Relaxed crystal structures

TmBi2O4I (P4/mmm), relaxed in r2SCAN:
{"group": "P4/mmm", "cell": {"a": 3.882, "c": 9.668}, "sites": [["Tm", "1a", 0, 0, 0], ["Bi", "2h", 0.5, 0.5, 0.2528], ["O", "4i", 0, 0.5, 0.1383], ["I", "1b", 0, 0, 0.5]]}

BiVO4 (Pbcn), relaxed in r2SCAN:
{"group": "Pbcn", "cell": {"a": 5.024, "b": 11.977, "c": 5.306}, "sites": [["Bi", "4c", 0, 0.1153, 0.25], ["V", "4c", 0, 0.3936, 0.25], ["O", "8d", 0.1471, 0.3075, 0.0438], ["O", "8d", 0.2446, 0.0343, 0.9156]]}

TmBi2O4Br (P4/mmm), relaxed in r2SCAN:
{"group": "P4/mmm", "cell": {"a": 3.851, "c": 9.239}, "sites": [["Tm", "1a", 0, 0, 0], ["Bi", "2h", 0.5, 0.5, 0.2662], ["O", "4i", 0, 0.5, 0.1452], ["Br", "1b", 0, 0, 0.5]]}

NdBi2O4Cl (P4/mmm), relaxed in r2SCAN:
{"group": "P4/mmm", "cell": {"a": 3.927, "c": 9.087}, "sites": [["Nd", "1a", 0, 0, 0], ["Bi", "2h", 0.5, 0.5, 0.281], ["O", "4i", 0, 0.5, 0.1619], ["Cl", "1b", 0, 0, 0.5]]}

SrBi2Ta2O9 (I4/mmm), relaxed in r2SCAN:
{"group": "I4/mmm", "cell": {"a": 3.906, "c": 24.686}, "sites": [["Sr", "2a", 0, 0, 0], ["Bi", "4e", 0, 0, 0.2005], ["Ta", "4e", 0, 0, 0.4139], ["O", "2b", 0, 0, 0.5], ["O", "4d", 0, 0.5, 0.25], ["O", "4e", 0, 0, 0.3377], ["O", "8g", 0, 0.5, 0.0773]]}

PbBiO(AsO4) (C2/m), relaxed in r2SCAN:
{"group": "C2/m", "cell": {"a": 13.311, "b": 5.532, "c": 7.092, "beta": 112.46}, "sites": [["Pb", "4i", 0.1619, 0, 0.1244], ["Bi", "4i", 0.4861, 0, 0.746], ["As", "4i", 0.1622, 0, 0.6507], ["O", "4g", 0, 0.2651, 0], ["O", "4i", 0.0858, 0, 0.399], ["O", "4i", 0.297, 0, 0.6959], ["O", "8j", 0.1403, 0.247, 0.7732]]}

PbBiO(AsO4) (P-1), relaxed in r2SCAN:
{"group": "P-1", "cell": {"a": 5.962, "b": 7.109, "c": 7.117, "alpha": 105.96, "beta": 109.86, "gamma": 101.22}, "sites": [["Pb", "2i", 0.1598, 0.1196, 0.3258], ["Bi", "2i", 0.4033, 0.7402, 0.9591], ["As", "2i", 0.1818, 0.657, 0.3613], ["O", "2i", 0.0376, 0.224, 0.6376], ["O", "2i", 0.0458, 0.4072, 0.1886], ["O", "2i", 0.2608, 0.9893, 0.9541], ["O", "2i", 0.3536, 0.658, 0.6061], ["O", "2i", 0.3871, 0.7953, 0.2931]]}
